Relaxed structures: RbZnAs

In RbZnAs, every As atom was replaced by P, Sb or Bi. Each began in the structure of RbZnAs, and the atoms and the lattice relaxed within its symmetry.

RbZnAs (P-6m2), relaxed in r2SCAN (VASP):
{"group": "P-6m2", "cell": {"a": 4.228, "c": 5.494}, "sites": [["As", "1d", "1/3", "2/3", 0.5], ["Rb", "1e", "2/3", "1/3", 0], ["Zn", "1b", 0, 0, 0.5]]}

RbZnAs (P-6m2), relaxed in PBEsol (VASP):
{"group": "P-6m2", "cell": {"a": 4.213, "c": 5.426}, "sites": [["As", "1d", "1/3", "2/3", 0.5], ["Rb", "1e", "2/3", "1/3", 0], ["Zn", "1b", 0, 0, 0.5]]}

RbZnAs (P-6m2), relaxed in LDA (GPAW):
{"group": "P-6m2", "cell": {"a": 4.151, "c": 5.31}, "sites": [["As", "1d", "1/3", "2/3", 0.5], ["Rb", "1e", "2/3", "1/3", 0], ["Zn", "1b", 0, 0, 0.5]]}

RbZnSb (P-6m2), relaxed in r2SCAN (VASP):
{"group": "P-6m2", "cell": {"a": 4.543, "c": 5.674}, "sites": [["Rb", "1e", "2/3", "1/3", 0], ["Sb", "1d", "1/3", "2/3", 0.5], ["Zn", "1b", 0, 0, 0.5]]}

RbZnSb (P-6m2), relaxed in PBEsol (VASP):
{"group": "P-6m2", "cell": {"a": 4.515, "c": 5.584}, "sites": [["Rb", "1e", "2/3", "1/3", 0], ["Sb", "1d", "1/3", "2/3", 0.5], ["Zn", "1b", 0, 0, 0.5]]}

RbZnSb (P-6m2), relaxed in LDA (GPAW):
{"group": "P-6m2", "cell": {"a": 4.44, "c": 5.443}, "sites": [["Rb", "1e", "2/3", "1/3", 0], ["Sb", "1d", "1/3", "2/3", 0.5], ["Zn", "1b", 0, 0, 0.5]]}

RbZnBi (P-6m2), relaxed in PBEsol (VASP):
{"group": "P-6m2", "cell": {"a": 4.658, "c": 5.647}, "sites": [["Bi", "1d", "1/3", "2/3", 0.5], ["Rb", "1e", "2/3", "1/3", 0], ["Zn", "1b", 0, 0, 0.5]]}

RbZnBi (P-6m2), relaxed in LDA (GPAW):
{"group": "P-6m2", "cell": {"a": 4.58, "c": 5.501}, "sites": [["Bi", "1d", "1/3", "2/3", 0.5], ["Rb", "1e", "2/3", "1/3", 0], ["Zn", "1b", 0, 0, 0.5]]}

RbZnSb (P-6m2), held on the lattice of RbZnAs, relaxed in r2SCAN (VASP):
{"group": "P-6m2", "cell": {"a": 4.228, "c": 5.494}, "sites": [["Rb", "1e", "2/3", "1/3", 0], ["Sb", "1d", "1/3", "2/3", 0.5], ["Zn", "1b", 0, 0, 0.5]]}

RbZnSb (P-6m2), held on the lattice of RbZnAs, relaxed in PBEsol (VASP):
{"group": "P-6m2", "cell": {"a": 4.212, "c": 5.425}, "sites": [["Rb", "1e", "2/3", "1/3", 0], ["Sb", "1d", "1/3", "2/3", 0.5], ["Zn", "1b", 0, 0, 0.5]]}

RbZnSb (P-6m2), held on the lattice of RbZnAs, relaxed in LDA (GPAW):
{"group": "P-6m2", "cell": {"a": 4.15, "c": 5.309}, "sites": [["Rb", "1e", "2/3", "1/3", 0], ["Sb", "1d", "1/3", "2/3", 0.5], ["Zn", "1b", 0, 0, 0.5]]}
